Relaxed structures: Im-3m V(100) on P63/mmc MgMoN2(10-12)

4 cells of V(100) on 1 of MgMoN2(10-12), with [001] along [1-210]; the film is strained by −2.2% and −2.4% in the plane and +2.5% along its normal. The learned potential PET-MAD placed the film on the substrate, for up to three pairs of terminations. DFT then relaxed up to 6 Å on each side of the interface, with the rest of the substrate held and the rest of the film rigid, and the same atoms of each slab alone.

The interface (Mg20Mo20N40V32), relaxed in r2SCAN+rVV10:
112
Lattice="2.9063 0 0 0 11.6483 0 0 0 48" pbc="T T F"
N 1.452 8.853 6.911
N 0 0.19 7.889
Mo 1.456 10.308 7.901
Mg 2.906 7.703 7.976
Mg 1.454 1.771 8.062
N 0.001 3.385 8.254
Mo 1.46 4.795 8.675
N 0 9.605 9.227
N 1.455 6.783 9.381
Mo 0.002 11.52 10.12
N 1.455 1.378 10.252
Mg 0.003 2.894 10.418
Mg 1.454 8.72 10.436
N 1.455 4.501 10.606
Mo 0.002 6.049 10.778
N 1.453 10.711 11.403
N 0.001 7.923 11.759
Mo 1.453 0.941 12.318
N 0 2.469 12.508
Mg 1.453 4.035 12.688
Mg 0 9.859 12.688
N 0 5.6 12.868
Mo 1.453 7.128 13.066
N 0 0.138 13.625
N 1.453 9.018 14.021
Mo 0 2.029 14.579
N 1.453 3.557 14.777
Mg 0 5.122 14.958
Mg 1.453 10.946 14.958
N 1.453 6.688 15.138
Mo 0 8.216 15.336
N 1.453 1.226 15.895
N 0 10.106 16.291
Mo 1.453 3.116 16.849
N 0 4.644 17.047
Mg 0 0.386 17.227
Mg 1.453 6.21 17.227
N 0 7.775 17.408
Mo 1.453 9.303 17.606
N 0 2.314 18.164
N 1.453 11.194 18.56
Mo 0 4.204 19.119
N 1.453 5.732 19.317
Mg 1.453 1.473 19.497
Mg 0 7.298 19.497
N 1.453 8.863 19.677
Mo 0 10.391 19.875
N 1.453 3.401 20.434
N 0 0.633 20.83
Mo 1.453 5.292 21.389
N 0 6.82 21.587
Mg 0 2.561 21.767
Mg 1.453 8.385 21.767
N 0 9.951 21.947
Mo 1.453 11.479 22.145
N 0 4.489 22.704
N 1.453 1.721 23.1
Mo 0 6.38 23.658
N 1.453 7.908 23.857
Mg 1.453 3.649 24.037
Mg 0 9.473 24.037
N 1.453 11.039 24.215
Mo 0 0.911 24.408
N 1.453 5.583 24.971
N 0 2.8 25.354
Mo 1.454 7.482 25.935
N 0 8.999 26.155
Mg 0 4.729 26.282
Mg 1.454 10.54 26.33
N 0.001 0.472 26.476
Mo 1.454 1.993 26.652
N 0.001 6.681 27.233
N 1.454 3.928 27.643
Mo 0.001 8.556 28.246
Mg 1.453 5.883 28.436
N 1.454 10.099 28.477
Mg 0.001 -0.001 28.582
N 1.454 1.56 28.728
Mo 0.001 3.047 28.9
N 0.009 5.886 30.284
V 1.455 9.972 30.402
V 1.456 1.373 30.704
V 1.461 7.216 30.692
V 1.461 4.489 30.775
V 0.004 11.518 31.943
V 0.006 2.837 32.107
V 0.008 8.688 32.125
V 0.009 5.785 32.356
V 1.46 10.14 33.541
V 1.459 1.356 33.556
V 1.462 4.244 33.722
V 1.463 7.248 33.704
V 0.008 11.562 35.114
V 0.008 2.804 35.191
V 0.01 5.751 35.238
V 0.01 8.69 35.164
V 1.462 1.38 36.674
V 1.462 4.292 36.674
V 1.462 7.204 36.674
V 1.462 10.117 36.674
V 0.008 2.835 38.231
V 0.008 5.747 38.231
V 0.008 8.659 38.231
V 0.008 11.571 38.231
V 1.46 1.376 39.752
V 1.46 4.288 39.752
V 1.46 7.2 39.752
V 1.46 10.112 39.752
V 0.003 2.828 41.143
V 0.003 5.74 41.143
V 0.003 8.652 41.143
V 0.003 11.565 41.143

The strained slab of Im-3m V(100) alone (V32), relaxed in r2SCAN+rVV10:
32
Lattice="2.9063 0 0 0 11.6483 0 0 0 24" pbc="T T F"
V 1.463 1.361 6.814
V 1.463 4.273 6.814
V 1.463 7.185 6.814
V 1.463 10.097 6.814
V 0.013 2.82 8.179
V 0.013 5.732 8.179
V 0.013 8.644 8.179
V 0.013 11.556 8.179
V 1.467 1.365 9.688
V 1.467 4.277 9.688
V 1.467 7.19 9.688
V 1.467 10.102 9.688
V 0.016 2.823 11.249
V 0.016 5.735 11.249
V 0.016 8.647 11.249
V 0.016 11.559 11.249
V 1.469 1.368 12.741
V 1.469 4.28 12.741
V 1.469 7.192 12.741
V 1.469 10.104 12.741
V 0.015 2.822 14.298
V 0.015 5.734 14.298
V 0.015 8.646 14.298
V 0.015 11.559 14.298
V 1.468 1.363 15.819
V 1.468 4.275 15.819
V 1.468 7.187 15.819
V 1.468 10.099 15.819
V 0.011 2.816 17.209
V 0.011 5.728 17.209
V 0.011 8.64 17.209
V 0.011 11.552 17.209
